Relaxed structures: P-3m1 Hf2N2S(0001) on 6H SiC(0001)A

3 cells of Hf2N2S(0001) on 4 of SiC(0001)A, with [01-10] along [11-20]; the film is strained by −0.6% and −0.6% in the plane and +0.5% along its normal. The learned potential PET-MAD placed the film on the substrate, for up to three pairs of terminations. DFT then relaxed up to 6 Å on each side of the interface, with the rest of the substrate held and the rest of the film rigid, and the same atoms of each slab alone.

The interface (36 C, 24 Hf, 24 N, 12 S and 36 Si atoms), relaxed in r2SCAN+rVV10:
132
Lattice="6.1485 0 0 3.0743 5.3248 0 0 0 61.44" pbc="T T F"
Si 3.073 3.55 6.837
C 1.63 2.719 7.758
C 4.513 2.717 7.756
C 3.071 5.217 7.753
C 3.07 0 7.894
Si 6.145 1.776 8.104
Si 3.071 1.676 8.454
Si 4.694 4.487 8.454
Si 7.597 4.488 8.453
C 6.148 1.775 10.158
C 3.073 1.785 10.332
C 4.599 4.431 10.331
C 7.693 4.433 10.33
Si 1.524 0.893 10.894
Si 4.623 0.894 10.895
Si 3.072 3.55 10.926
Si 6.147 3.536 10.894
C 1.537 0.887 12.79
C 4.611 0.887 12.79
C 3.074 3.55 12.79
C 6.149 3.55 12.79
Si 0 0 13.421
Si 3.074 0 13.421
Si 1.537 2.662 13.421
Si 4.611 2.662 13.421
C 0 0 15.312
C 3.074 0 15.312
C 1.537 2.662 15.312
C 4.611 2.662 15.312
Si 1.537 0.887 15.936
Si 4.611 0.887 15.936
Si 3.074 3.55 15.936
Si 6.149 3.55 15.936
C 1.537 0.887 17.822
C 4.611 0.887 17.822
C 3.074 3.55 17.822
C 6.149 3.55 17.822
Si 3.074 1.775 18.448
Si 6.148 1.775 18.448
Si 4.611 4.437 18.448
Si 7.686 4.437 18.448
C 3.074 1.775 20.333
C 6.148 1.775 20.333
C 4.611 4.437 20.333
C 7.686 4.437 20.333
Si 0 0 20.964
Si 3.074 0 20.964
Si 1.537 2.662 20.964
Si 4.611 2.662 20.964
C 0 0 22.855
C 3.074 0 22.855
C 1.537 2.662 22.855
C 4.611 2.662 22.855
Si 3.074 1.775 23.484
Si 6.144 1.775 23.479
Si 4.613 4.441 23.479
Si 7.688 4.434 23.479
C 3.074 1.775 25.367
C 6.128 1.775 25.364
C 7.696 4.421 25.364
C 4.62 4.455 25.363
Si 1.515 0.908 25.995
Si 4.605 0.859 25.996
Si 3.102 3.559 25.995
Si 6.148 3.55 25.98
C 4.568 0.833 27.875
C 1.511 0.954 27.872
C 3.142 3.539 27.873
C 6.147 3.551 27.866
Si 2.989 0.005 28.478
Si 4.649 2.588 28.478
Si 1.581 2.735 28.478
Hf 3.077 5.323 29.048
N 2.659 0.006 30.203
N 4.807 2.312 30.204
N 7.888 3.018 30.203
Hf 6.144 3.553 31.242
Hf 3.069 1.778 31.262
S 4.079 0 32.949
S 7.171 1.794 32.949
S 4.103 3.544 32.949
Hf 2.046 0.004 34.841
Hf 5.116 1.782 34.841
Hf 8.19 3.552 34.841
N 6.142 0.005 35.29
N 3.068 1.78 35.298
N 6.142 3.555 35.299
N 2.043 0.005 37.016
N 5.117 1.78 37.016
N 8.191 3.555 37.016
Hf 6.142 0.004 37.47
Hf 3.068 1.779 37.47
Hf 6.142 3.554 37.47
S 4.093 0.002 39.367
S 7.167 1.777 39.367
S 4.093 3.552 39.367
Hf 2.043 0.004 41.267
Hf 5.118 1.779 41.267
Hf 8.192 3.554 41.267
N 6.143 0.004 41.72
N 3.069 1.779 41.72
N 6.143 3.554 41.72
N 2.043 0.005 43.442
N 5.117 1.78 43.442
N 8.191 3.555 43.442
Hf 6.142 0.004 43.895
Hf 3.068 1.779 43.895
Hf 6.142 3.554 43.895
S 4.093 0.002 45.793
S 7.167 1.777 45.793
S 4.093 3.552 45.793
Hf 2.043 0.004 47.692
Hf 5.118 1.779 47.692
Hf 8.192 3.554 47.692
N 6.143 0.004 48.145
N 3.069 1.779 48.145
N 6.143 3.554 48.145
N 2.043 0.005 49.868
N 5.117 1.78 49.868
N 8.191 3.555 49.868
Hf 6.14 0.004 50.325
Hf 3.066 1.779 50.325
Hf 6.141 3.554 50.325
S 4.096 0.003 52.217
S 7.17 1.778 52.217
S 4.096 3.553 52.217
Hf 2.04 0.001 54.113
Hf 5.115 1.776 54.113
Hf 8.189 3.551 54.113
N 6.141 0.003 54.657
N 3.067 1.777 54.657
N 6.142 3.552 54.657

The strained slab of P-3m1 Hf2N2S(0001) alone (24 Hf, 24 N and 12 S atoms), relaxed in r2SCAN+rVV10:
60
Lattice="6.1485 0 0 3.0743 5.3248 0 0 0 38.4" pbc="T T F"
N 2.04 0.008 7.131
N 5.114 1.783 7.131
N 8.189 3.558 7.131
Hf 6.139 0.008 7.668
Hf 3.065 1.783 7.668
Hf 6.139 3.558 7.668
S 4.091 0.006 9.553
S 7.165 1.781 9.553
S 4.091 3.556 9.553
Hf 2.04 0.007 11.458
Hf 5.115 1.782 11.458
Hf 8.189 3.557 11.458
N 6.139 0.007 11.908
N 3.065 1.782 11.908
N 6.139 3.557 11.908
N 2.04 0.007 13.629
N 5.115 1.782 13.629
N 8.189 3.557 13.629
Hf 6.14 0.006 14.083
Hf 3.066 1.781 14.083
Hf 6.14 3.556 14.083
S 4.09 0.004 15.98
S 7.164 1.779 15.98
S 4.09 3.554 15.98
Hf 2.041 0.006 17.88
Hf 5.115 1.781 17.88
Hf 8.189 3.556 17.88
N 6.141 0.006 18.333
N 3.066 1.781 18.333
N 6.141 3.556 18.333
N 2.04 0.007 20.055
N 5.115 1.782 20.055
N 8.189 3.557 20.055
Hf 6.14 0.006 20.509
Hf 3.066 1.781 20.509
Hf 6.14 3.556 20.509
S 4.09 0.004 22.406
S 7.164 1.779 22.406
S 4.09 3.554 22.406
Hf 2.041 0.006 24.305
Hf 5.115 1.781 24.305
Hf 8.189 3.556 24.305
N 6.141 0.006 24.759
N 3.066 1.781 24.759
N 6.141 3.556 24.759
N 2.04 0.007 26.481
N 5.115 1.782 26.481
N 8.189 3.557 26.481
Hf 6.138 0.006 26.938
Hf 3.064 1.781 26.938
Hf 6.138 3.556 26.938
S 4.093 0.005 28.83
S 7.168 1.78 28.83
S 4.093 3.554 28.83
Hf 2.038 0.003 30.726
Hf 5.112 1.778 30.726
Hf 8.186 3.553 30.726
N 6.139 0.004 31.27
N 3.065 1.779 31.27
N 6.139 3.554 31.27

The interface (36 C, 24 Hf, 24 N, 12 S and 36 Si atoms), relaxed in r2SCAN+rVV10:
132
Lattice="6.1485 0 0 3.0743 5.3248 0 0 0 61.44" pbc="T T F"
Si 7.686 4.436 6.838
C 4.613 0.781 7.762
C 2.977 3.601 7.76
C 6.244 3.606 7.764
C 1.538 0.886 7.886
Si 4.611 2.663 8.113
Si 0.089 0.048 8.456
Si 2.987 0.052 8.456
Si 1.537 2.557 8.459
C 4.616 2.662 10.164
C 7.687 2.667 10.339
C 3.074 5.32 10.336
C 6.157 5.324 10.333
Si 1.54 0.885 10.92
Si 4.615 0.898 10.89
Si 3.088 3.541 10.892
Si 6.14 3.546 10.89
C 1.537 0.887 12.79
C 4.611 0.887 12.79
C 3.074 3.55 12.79
C 6.149 3.55 12.79
Si 3.074 1.775 13.416
Si 6.148 1.775 13.416
Si 4.611 4.437 13.416
Si 7.686 4.437 13.416
C 3.074 1.775 15.301
C 6.148 1.775 15.301
C 4.611 4.437 15.301
C 7.686 4.437 15.301
Si 0 0 15.932
Si 3.074 0 15.932
Si 1.537 2.662 15.932
Si 4.611 2.662 15.932
C 0 0 17.823
C 3.074 0 17.823
C 1.537 2.662 17.823
C 4.611 2.662 17.823
Si 3.074 1.775 18.447
Si 6.148 1.775 18.447
Si 4.611 4.437 18.447
Si 7.686 4.437 18.447
C 3.074 1.775 20.333
C 6.148 1.775 20.333
C 4.611 4.437 20.333
C 7.686 4.437 20.333
Si 1.537 0.887 20.959
Si 4.611 0.887 20.959
Si 3.074 3.55 20.959
Si 6.149 3.55 20.959
C 1.537 0.887 22.844
C 4.611 0.887 22.844
C 3.074 3.55 22.844
C 6.149 3.55 22.844
Si 3.077 0.003 23.475
Si 4.611 2.662 23.48
Si 7.681 2.663 23.475
Si 3.075 5.321 23.475
C 3.084 0.018 25.365
C 4.611 2.663 25.369
C 7.664 2.663 25.364
C 3.084 5.307 25.365
Si 1.536 0.888 25.979
Si 4.64 0.878 25.996
Si 3.052 3.529 25.996
Si 6.142 3.58 25.997
C 1.536 0.888 27.864
C 4.68 0.898 27.874
C 3.049 3.485 27.872
C 6.105 3.606 27.874
Si 3.119 1.703 28.478
Si 6.187 1.851 28.478
Si 4.526 4.434 28.478
Hf 7.688 4.438 29.051
N 3.278 1.424 30.203
N 6.347 2.132 30.203
N 4.197 4.436 30.203
Hf 1.534 0.889 31.242
Hf 4.608 2.664 31.262
S 5.643 0.899 32.947
S 2.562 2.65 32.947
S 5.619 4.443 32.947
Hf 3.581 0.892 34.84
Hf 6.656 2.662 34.84
Hf 3.585 4.44 34.84
N 1.533 0.889 35.298
N 4.607 2.664 35.296
N 7.681 4.439 35.288
N 3.582 0.89 37.015
N 6.657 2.664 37.015
N 3.582 4.439 37.015
Hf 1.533 0.889 37.468
Hf 4.608 2.664 37.468
Hf 7.682 4.439 37.468
S 5.632 0.887 39.366
S 2.558 2.662 39.366
S 5.632 4.437 39.366
Hf 3.583 0.889 41.265
Hf 6.657 2.664 41.265
Hf 3.583 4.439 41.265
N 1.534 0.889 41.718
N 4.608 2.664 41.718
N 7.683 4.439 41.718
N 3.582 0.89 43.441
N 6.657 2.664 43.441
N 3.582 4.439 43.441
Hf 1.533 0.889 43.894
Hf 4.608 2.664 43.894
Hf 7.682 4.439 43.894
S 5.632 0.887 45.792
S 2.558 2.662 45.792
S 5.632 4.437 45.792
Hf 3.583 0.889 47.691
Hf 6.657 2.664 47.691
Hf 3.583 4.439 47.691
N 1.534 0.889 48.144
N 4.608 2.664 48.144
N 7.683 4.439 48.144
N 3.582 0.89 49.866
N 6.657 2.664 49.866
N 3.582 4.439 49.866
Hf 1.532 0.889 50.324
Hf 4.606 2.664 50.324
Hf 7.68 4.439 50.324
S 5.636 0.887 52.216
S 2.561 2.662 52.216
S 5.636 4.437 52.216
Hf 3.58 0.886 54.111
Hf 6.654 2.661 54.111
Hf 3.58 4.436 54.111
N 1.532 0.887 54.656
N 4.607 2.662 54.656
N 7.681 4.437 54.656

The interface (36 C, 24 Hf, 24 N, 12 S and 36 Si atoms), relaxed in r2SCAN+rVV10:
132
Lattice="6.1485 0 0 3.0743 5.3248 0 0 0 61.44" pbc="T T F"
Si 3.073 5.323 6.836
C 6.147 1.666 7.758
C 4.514 4.489 7.761
C 7.779 4.492 7.762
C 3.07 1.773 7.898
Si 6.147 3.549 8.107
Si 1.619 0.934 8.455
Si 4.524 0.938 8.454
Si 3.071 3.45 8.456
C 6.148 3.549 10.16
C 1.526 0.88 10.332
C 4.622 0.88 10.332
C 3.074 3.559 10.334
Si 4.624 2.668 10.901
Si 7.674 2.667 10.901
Si 3.074 5.323 10.936
Si 6.149 5.311 10.901
C 0 0 12.803
C 3.074 0 12.803
C 1.537 2.662 12.803
C 4.611 2.662 12.803
Si 1.537 0.887 13.427
Si 4.611 0.887 13.427
Si 3.074 3.55 13.427
Si 6.149 3.55 13.427
C 1.537 0.887 15.313
C 4.611 0.887 15.313
C 3.074 3.55 15.313
C 6.149 3.55 15.313
Si 3.074 1.775 15.939
Si 6.148 1.775 15.939
Si 4.611 4.437 15.939
Si 7.686 4.437 15.939
C 3.074 1.775 17.824
C 6.148 1.775 17.824
C 4.611 4.437 17.824
C 7.686 4.437 17.824
Si 0 0 18.455
Si 3.074 0 18.455
Si 1.537 2.662 18.455
Si 4.611 2.662 18.455
C 0 0 20.346
C 3.074 0 20.346
C 1.537 2.662 20.346
C 4.611 2.662 20.346
Si 3.074 1.775 20.97
Si 6.148 1.775 20.97
Si 4.611 4.437 20.97
Si 7.686 4.437 20.97
C 3.074 1.775 22.856
C 6.148 1.775 22.856
C 4.611 4.437 22.856
C 7.686 4.437 22.856
Si 1.533 0.886 23.485
Si 4.611 0.887 23.479
Si 3.077 3.547 23.485
Si 6.149 3.554 23.484
C 1.517 0.885 25.372
C 4.611 0.887 25.358
C 3.085 3.533 25.372
C 6.156 3.568 25.371
Si 3.07 0.032 26.006
Si 4.641 2.65 26.005
Si 7.684 2.662 25.986
Si 9.196 5.305 26.005
C 3.03 0.06 27.886
C 4.684 2.671 27.884
C 7.684 2.663 27.875
C 3.045 5.256 27.883
Si 1.446 0.883 28.481
Si 3.122 3.473 28.481
Si 6.189 3.631 28.482
Hf 4.614 0.889 29.077
N 1.105 0.884 30.208
N 3.286 3.183 30.209
N 6.353 3.919 30.209
Hf 7.681 2.663 31.24
Hf 4.607 4.437 31.265
S 2.543 0.892 32.948
S 5.641 2.672 32.949
S 2.56 4.423 32.949
Hf 6.658 0.888 34.841
Hf 3.579 2.665 34.841
Hf 6.654 4.434 34.841
N 4.606 0.887 35.29
N 7.68 2.662 35.299
N 4.606 4.437 35.297
N 6.655 0.887 37.016
N 3.581 2.662 37.016
N 6.655 4.437 37.016
Hf 4.606 0.887 37.469
Hf 7.68 2.662 37.469
Hf 4.606 4.437 37.469
S 2.556 0.885 39.367
S 5.631 2.66 39.367
S 8.705 4.435 39.367
Hf 6.656 0.887 41.266
Hf 3.581 2.662 41.266
Hf 6.656 4.437 41.266
N 4.607 0.887 41.719
N 7.681 2.662 41.719
N 4.607 4.437 41.719
N 6.655 0.887 43.442
N 3.581 2.662 43.442
N 6.655 4.437 43.442
Hf 4.606 0.887 43.895
Hf 7.68 2.662 43.895
Hf 4.606 4.437 43.895
S 2.556 0.885 45.793
S 5.631 2.66 45.793
S 8.705 4.435 45.793
Hf 6.656 0.887 47.692
Hf 3.581 2.662 47.692
Hf 6.656 4.437 47.692
N 4.607 0.887 48.145
N 7.681 2.662 48.145
N 4.607 4.437 48.145
N 6.655 0.887 49.867
N 3.581 2.662 49.867
N 6.655 4.437 49.867
Hf 4.604 0.886 50.325
Hf 7.679 2.661 50.325
Hf 4.604 4.436 50.325
S 2.56 0.885 52.217
S 5.634 2.66 52.217
S 8.708 4.435 52.217
Hf 6.653 0.883 54.112
Hf 3.578 2.658 54.112
Hf 6.653 4.433 54.112
N 4.605 0.885 54.657
N 7.679 2.66 54.657
N 4.605 4.435 54.657
